Relaxed point defects in AlNbNi2 (Fm-3m)

Each is one defect in a periodic cell, named by the atoms that it adds and removes. Nearby atoms may have rearranged, and its site needn't be the most stable one. Unless it was free, the lattice is the bulk crystal's, which may come from another functional.

One interstitial He atom (Al4HeNb4Ni8), relaxed in r2SCAN with the lattice free:
17
Lattice="0 0 -5.9415 6.0758 -0.2053 0 0.2053 -6.0758 0" pbc="T T T"
Al 0.226 -6.07 -5.933
Nb 0.286 -3.163 -5.933
Al 3.193 -3.104 -5.933
Nb 3.152 -0.159 -5.933
Ni 4.963 -1.97 -4.673
Ni 1.808 -4.686 -4.576
Ni 4.605 -4.622 -4.345
Ni 1.539 -1.407 -4.345
Nb 0.215 -5.95 -2.962
Al 3.042 -5.92 -2.962
Al 0.189 -3.066 -2.962
Nb 3.072 -3.092 -2.962
He 4.255 -1.262 -2.962
Ni 4.605 -4.622 -1.579
Ni 1.539 -1.407 -1.579
Ni 1.808 -4.686 -1.348
Ni 4.963 -1.97 -1.251
